Relaxed surfaces of CaCuF4 (I4/mcm)

Miller indices refer to the conventional cell with roughly a = 5.3 Å, c = 10.3 Å. A slab's termination, or an adsorbate's site, needn't be the most stable one. Unless it was free, the lattice is the bulk crystal's, which may come from another functional.

A (112) slab (16 Ca, 16 Cu and 64 F atoms), relaxed in r2SCAN+rVV10:
96
Lattice="7.5787 0 0 0 12.7562 0 0 0 26.5114" pbc="T T F"
F 5.684 3.625 7.552
F 5.684 10.003 7.552
F 4.243 0.117 7.995
F 7.126 0.117 7.995
F 4.243 6.495 7.995
F 7.126 6.495 7.995
F 1.895 2.82 8.174
F 1.895 9.198 8.174
Cu 1.895 1.033 8.631
Ca 3.894 4.295 8.644
Ca 7.474 4.295 8.644
Cu 1.895 7.411 8.631
Ca 3.894 10.673 8.644
Ca 7.474 10.673 8.644
Cu 5.684 1.133 8.675
F 1.895 5.563 8.68
Cu 5.684 7.511 8.675
F 1.895 11.941 8.68
F 4.323 2.192 9.498
F 7.045 2.192 9.498
F 4.323 8.57 9.498
F 7.045 8.57 9.498
F 5.684 5.025 9.905
F 5.684 11.403 9.905
F 1.895 1.249 10.527
F 1.895 7.627 10.527
F 0.557 4.212 10.887
F 3.232 4.212 10.887
F 0.557 10.59 10.887
F 3.232 10.59 10.887
F 5.684 0.75 11.475
F 5.684 7.128 11.475
Ca 0 2.061 11.717
Ca 3.789 2.061 11.717
Cu 1.895 5.249 11.727
Ca 0 8.44 11.717
Ca 3.789 8.44 11.717
Cu 1.895 11.627 11.727
Cu 5.684 5.266 11.771
Cu 5.684 11.644 11.771
F 5.684 3.402 12.065
F 5.684 9.78 12.065
F 0.524 6.289 12.516
F 3.265 6.289 12.516
F 0.524 12.667 12.516
F 3.265 12.667 12.516
F 1.895 2.764 12.857
F 1.895 9.142 12.857
F 5.684 5.489 13.655
F 5.684 11.867 13.655
F 4.314 1.964 13.995
F 7.055 1.964 13.995
F 4.314 8.343 13.995
F 7.054 8.343 13.995
F 1.895 4.852 14.446
F 1.895 11.23 14.446
Cu 1.895 2.988 14.74
Cu 1.895 9.366 14.74
Cu 5.684 3.005 14.784
Ca 0 6.192 14.794
Ca 3.789 6.192 14.794
Cu 5.684 9.383 14.784
Ca 0 12.57 14.794
Ca 3.789 12.57 14.794
F 1.895 1.126 15.036
F 1.895 7.504 15.036
F 4.346 4.042 15.624
F 7.022 4.042 15.624
F 4.346 10.42 15.624
F 7.022 10.42 15.624
F 5.684 0.626 15.984
F 5.684 7.004 15.984
F 1.895 3.228 16.606
F 1.895 9.606 16.606
F 0.534 6.061 17.014
F 3.255 6.061 17.014
F 0.534 12.439 17.014
F 3.256 12.439 17.014
Cu 1.895 0.743 17.836
F 5.684 2.69 17.831
Cu 1.895 7.121 17.836
F 5.684 9.069 17.831
Cu 5.684 0.843 17.88
Ca 0.105 3.959 17.868
Ca 3.684 3.959 17.868
Cu 5.684 7.22 17.881
Ca 0.105 10.337 17.868
Ca 3.684 10.337 17.868
F 5.684 5.434 18.338
F 5.684 11.812 18.338
F 0.453 1.759 18.517
F 3.336 1.759 18.517
F 0.453 8.137 18.517
F 3.336 8.137 18.517
F 1.895 4.628 18.959
F 1.895 11.007 18.959

A (100) slab (8 Ca, 8 Cu and 32 F atoms), relaxed in r2SCAN+rVV10:
48
Lattice="5.359 0 0 0 10.2608 0 0 0 24.9851" pbc="T T F"
F 4.169 1.309 7.56
F 1.19 3.821 7.56
F 1.19 6.44 7.56
F 4.169 8.951 7.56
Cu 5.153 0 8.436
Cu 0.206 5.13 8.436
Ca 2.68 2.565 8.542
Ca 2.68 7.696 8.542
F 0.911 1.301 9.316
F 4.448 3.83 9.316
F 4.448 6.431 9.316
F 0.911 8.96 9.316
F 3.618 1.323 10.256
F 1.741 3.807 10.256
F 1.741 6.453 10.256
F 3.618 8.938 10.256
Ca 0 2.565 11.115
Ca 0 7.696 11.115
Cu 2.662 0 11.196
Cu 2.697 5.13 11.196
F 1.676 1.315 12.114
F 3.683 3.816 12.114
F 3.683 6.445 12.114
F 1.676 8.946 12.114
F 4.355 1.315 12.871
F 1.004 3.816 12.871
F 1.004 6.445 12.871
F 4.355 8.946 12.871
Cu 5.341 0 13.789
Cu 0.017 5.13 13.789
Ca 2.679 2.565 13.87
Ca 2.679 7.696 13.87
F 0.938 1.323 14.729
F 4.421 3.807 14.729
F 4.421 6.453 14.729
F 0.938 8.938 14.729
F 3.59 1.301 15.669
F 1.769 3.83 15.669
F 1.769 6.431 15.669
F 3.59 8.96 15.669
Ca 0 2.565 16.443
Ca 0 7.696 16.443
Cu 2.473 0 16.549
Cu 2.886 5.13 16.549
F 1.489 1.309 17.425
F 3.87 3.821 17.425
F 3.87 6.44 17.425
F 1.489 8.951 17.425

A (001) slab (4 Ca, 4 Cu and 16 F atoms), relaxed in r2SCAN+rVV10:
24
Lattice="5.359 0 0 0 5.359 0 0 0 25.2808" pbc="T T F"
Cu 0 2.679 8.448
F 1.293 1.386 8.726
F 4.052 1.373 8.686
F 1.307 3.986 8.686
F 4.065 3.973 8.726
Ca 0 0 10.033
Ca 2.679 2.679 10.033
F 1.718 0.961 11.34
F 4.41 1.73 11.301
F 0.949 3.629 11.301
F 3.641 4.398 11.34
Cu 2.679 0 12.648
Cu 0 2.679 12.632
F 4.398 1.718 13.94
F 0.961 3.641 13.94
F 1.73 0.949 13.98
F 3.629 4.41 13.98
Ca 0 0 15.248
Ca 2.679 2.679 15.248
F 1.373 1.307 16.595
F 3.973 1.293 16.555
F 1.386 4.065 16.555
F 3.986 4.052 16.595
Cu 2.679 0 16.833

A (111) slab (12 Ca, 12 Cu and 48 F atoms), relaxed in r2SCAN+rVV10 with the first 30 atoms held:
72
Lattice="7.5787 0 0 3.7894 10.9381 0 0 0 26.1835" pbc="T T F"
F 5.684 6.227 11.065
Cu 5.684 10.282 11.11
Cu 9.473 10.282 11.11
F 1.895 3.399 11.155
F 0.532 0.573 11.564
F 3.257 0.573 11.564
F 9.473 8.58 11.934
Ca 3.789 7.219 11.999
Ca 7.579 7.219 11.999
F 9.473 5.858 12.063
F 4.322 2.927 12.433
F 7.046 2.927 12.433
F 5.684 0.101 12.842
Cu 1.895 4.156 12.887
Cu 5.684 4.156 12.887
F 5.684 8.211 12.933
F 4.322 5.386 13.341
F 7.046 5.386 13.341
F 1.895 2.455 13.711
Ca 3.789 1.094 13.776
Ca 7.579 1.094 13.776
F 5.684 10.67 13.841
F 3.257 7.74 14.211
F 8.111 7.74 14.211
F 1.895 4.914 14.619
F 5.684 2.086 14.71
Cu 5.684 8.969 14.665
Cu 9.473 8.969 14.665
F 8.111 10.198 15.119
F 10.836 10.198 15.119
F 9.515 7.778 7.449
F 5.699 9.351 7.924
F 5.92 6.793 8.345
Ca 3.82 8.355 8.475
Ca 7.637 8.436 8.452
F 3.166 4.147 8.873
F 7.874 4.35 8.933
F 1.878 1.398 9.351
Cu 6.052 5.312 9.403
Cu 1.886 5.391 9.354
F 9.516 9.52 9.382
F 3.295 6.602 9.796
F 8.187 6.702 9.842
F 5.695 3.652 10.101
F 5.681 1.05 10.238
Ca 7.66 2.335 10.215
Ca 3.699 2.369 10.192
F 4.352 9.026 10.624
F 7.035 9.046 10.615
Ca 3.799 5.818 15.545
F 5.661 7.258 15.454
F 5.734 4.574 15.631
Ca 7.616 5.952 15.652
F 0.589 1.611 15.879
F 3.327 1.686 15.95
Cu 6.1 2.93 16.384
F 5.68 9.731 16.4
Cu 1.905 2.851 16.487
F 9.552 7.018 16.51
F 7.873 3.877 16.888
F 3.147 4.146 16.913
Ca 3.948 10.934 17.34
Ca 7.565 10.858 17.332
F 5.9 1.403 17.436
F 9.568 9.614 17.577
F 7.04 6.608 17.714
F 4.28 6.702 17.749
Cu 2.925 8.015 17.747
F 1.956 0.956 18.132
Cu 5.805 7.877 18.165
F 4.255 9.008 18.679
F 7.026 9.152 18.676

A (101) slab (12 Ca, 12 Cu and 48 F atoms), relaxed in r2SCAN+rVV10 with the first 24 atoms held:
72
Lattice="5.359 0 0 0 11.5759 0 0 0 28.603" pbc="T T F"
F 3.643 1.608 12.26
F 0.963 7.396 12.26
Cu 2.679 0 12.507
Cu 0 5.788 12.507
F 4.396 4.18 12.754
F 1.716 9.968 12.754
F 1.716 3.832 13.422
F 4.396 9.62 13.422
Ca 0 2.274 13.695
Ca 2.679 8.062 13.695
F 1.716 0.716 13.968
F 4.396 6.504 13.968
F 4.396 0.367 14.635
F 1.716 6.155 14.635
Cu 2.679 4.548 14.882
Cu 0 10.335 14.882
F 3.643 2.94 15.129
F 0.963 8.728 15.129
F 0.963 2.591 15.797
F 3.643 8.379 15.797
Ca 2.679 1.033 16.07
Ca 0 6.821 16.07
F 3.643 5.263 16.343
F 0.963 11.051 16.343
F 4.248 3.473 7.492
F 1.568 9.261 7.492
Cu 3.071 2.24 8.166
Cu 0.392 8.028 8.166
F 1.767 0.957 8.321
F 4.446 6.745 8.321
F 4.302 0.691 8.587
F 1.623 6.479 8.587
Ca 5.353 4.754 8.947
Ca 2.673 10.542 8.947
F 1.879 3.465 9.069
F 4.558 9.253 9.069
F 4.481 2.864 10.028
F 1.801 8.652 10.028
Cu 0.058 1.227 10.066
Cu 2.737 7.015 10.066
F 3.604 5.367 10.354
F 0.925 11.155 10.354
F 0.95 5.077 11.039
F 3.629 10.865 11.039
Ca 2.668 3.524 11.329
Ca 5.347 9.312 11.329
F 1.025 1.904 11.555
F 3.705 7.692 11.555
F 0.951 4.901 17.07
F 3.631 10.688 17.07
Cu 5.326 3.299 17.217
Cu 2.646 9.087 17.217
F 4.403 1.677 17.467
F 1.724 7.465 17.467
F 1.723 1.416 18.177
F 4.403 7.203 18.177
Ca 2.666 5.642 18.511
Ca 5.345 11.43 18.511
F 4.277 3.986 18.632
F 1.597 9.774 18.632
F 1.642 3.642 19.613
F 4.322 9.43 19.613
Cu 2.661 2.04 19.718
Cu 5.34 7.828 19.718
F 3.603 0.414 19.868
F 0.924 6.202 19.868
F 1.002 0.186 20.518
F 3.682 5.974 20.518
Ca 5.133 4.403 20.621
Ca 2.453 10.191 20.621
F 3.701 2.788 21.102
F 1.021 8.576 21.102

A (110) slab (12 Ca, 12 Cu and 48 F atoms), relaxed in r2SCAN+rVV10 with the first 24 atoms held:
72
Lattice="7.5787 0 0 0 10.2608 0 0 0 25.0258" pbc="T T F"
Cu 1.895 0 11.299
Cu 5.684 0 11.299
F 0.532 1.311 11.299
F 3.257 1.311 11.299
F 4.322 3.82 11.299
F 7.046 3.82 11.299
Cu 1.895 5.13 11.299
Cu 5.684 5.13 11.299
F 4.322 6.441 11.299
F 7.046 6.441 11.299
F 0.532 8.95 11.299
F 3.257 8.95 11.299
F 5.684 1.311 12.662
F 1.895 3.82 12.662
F 1.895 6.441 12.662
F 5.684 8.95 12.662
Ca 0 2.565 13.194
Ca 3.789 2.565 13.194
Ca 0 7.696 13.194
Ca 3.789 7.696 13.194
F 1.895 1.311 13.726
F 5.684 3.82 13.726
F 5.684 6.441 13.726
F 1.895 8.95 13.726
Cu 5.729 0 7.538
F 4.201 1.244 7.512
F 6.96 1.333 7.536
F 0.619 3.797 7.536
F 3.379 3.886 7.513
Cu 1.851 5.13 7.54
F 3.379 6.375 7.513
F 0.619 6.464 7.536
F 6.96 8.927 7.536
F 4.201 9.016 7.512
Cu 2.854 0 7.963
Cu 4.726 5.13 7.963
F 1.931 1.338 8.839
F 5.648 3.792 8.839
F 5.648 6.469 8.839
F 1.931 8.923 8.839
Ca 0 2.565 9.285
Ca 0 7.696 9.285
Ca 3.79 2.565 9.461
Ca 3.79 7.695 9.461
F 5.647 1.315 9.947
F 1.932 3.815 9.947
F 1.932 6.445 9.947
F 5.647 8.946 9.947
Cu 1.894 0 15.096
Cu 5.685 0 15.108
F 4.329 1.311 15.097
F 7.04 1.31 15.1
F 0.539 3.82 15.101
F 3.251 3.82 15.097
Cu 1.895 5.13 15.108
Cu 5.686 5.13 15.097
F 0.539 6.441 15.101
F 3.251 6.441 15.097
F 4.329 8.95 15.097
F 7.04 8.951 15.1
F 1.895 1.28 16.464
F 5.684 3.851 16.464
F 5.684 6.41 16.464
F 1.895 8.981 16.464
Ca 0 2.565 16.96
Ca 3.789 2.565 16.959
Ca 0 7.696 16.96
Ca 3.789 7.696 16.959
F 5.683 1.654 17.732
F 1.895 3.475 17.733
F 1.895 6.786 17.733
F 5.683 8.607 17.732

A (102) slab (12 Ca, 12 Cu and 48 F atoms), relaxed in r2SCAN+rVV10:
72
Lattice="5.359 0 0 0 14.8377 0 0 0 24.8459" pbc="T T F"
F 3.483 1.81 7.395
F 1.874 9.229 7.399
F 4.37 5.843 7.566
F 0.988 13.263 7.565
Ca 2.726 7.161 7.889
Ca 2.632 14.58 7.889
F 1.063 1.623 8.019
Cu 2.464 3.208 7.998
F 1.688 4.911 8.014
F 4.296 9.043 8.017
Cu 2.896 10.626 8
F 3.67 12.33 8.015
F 4.447 0.008 9.238
F 0.911 7.426 9.238
F 3.69 3.65 9.4
F 1.668 11.07 9.4
Ca 5.306 5.312 9.521
Ca 0.052 12.731 9.521
Cu 5.348 1.64 9.593
Cu 0.01 9.059 9.591
F 3.638 6.964 9.929
F 1.72 14.382 9.929
F 0.957 3.214 9.998
F 4.401 10.632 9.998
F 4.378 1.746 11.227
F 1.703 5.519 11.151
F 0.98 9.165 11.226
F 3.655 12.937 11.151
Ca 2.691 3.403 11.523
Cu 2.663 7.096 11.546
Ca 2.667 10.822 11.523
Cu 2.695 14.514 11.546
F 4.372 4.996 11.687
F 0.987 12.415 11.687
F 1.755 1.284 11.851
F 3.603 8.703 11.852
F 0.924 3.552 12.994
F 4.434 10.972 12.995
F 1.692 7.26 13.159
F 3.666 14.678 13.159
Ca 5.346 1.434 13.323
Cu 5.343 5.16 13.3
Ca 0.012 8.853 13.323
Cu 0.015 12.579 13.3
F 3.66 3.09 13.62
F 1.698 10.509 13.619
F 4.383 6.737 13.695
F 0.976 14.156 13.695
F 1.722 1.624 14.848
F 3.636 9.042 14.847
F 0.958 5.292 14.917
F 4.4 12.712 14.917
Cu 2.69 3.197 15.254
Ca 2.626 6.944 15.325
Cu 2.669 10.616 15.253
Ca 2.732 14.363 15.325
F 4.348 1.186 15.446
F 1.011 8.606 15.446
F 3.59 4.83 15.608
F 1.767 12.248 15.608
Cu 0.216 1.63 16.846
F 1.616 3.213 16.829
F 4.368 7.345 16.832
Cu 5.143 9.048 16.848
F 3.742 10.632 16.827
F 0.991 14.764 16.831
Ca 0.047 5.095 16.957
Ca 5.311 12.513 16.957
F 1.69 6.413 17.28
F 3.668 13.831 17.28
F 4.553 3.027 17.447
F 0.804 10.446 17.45
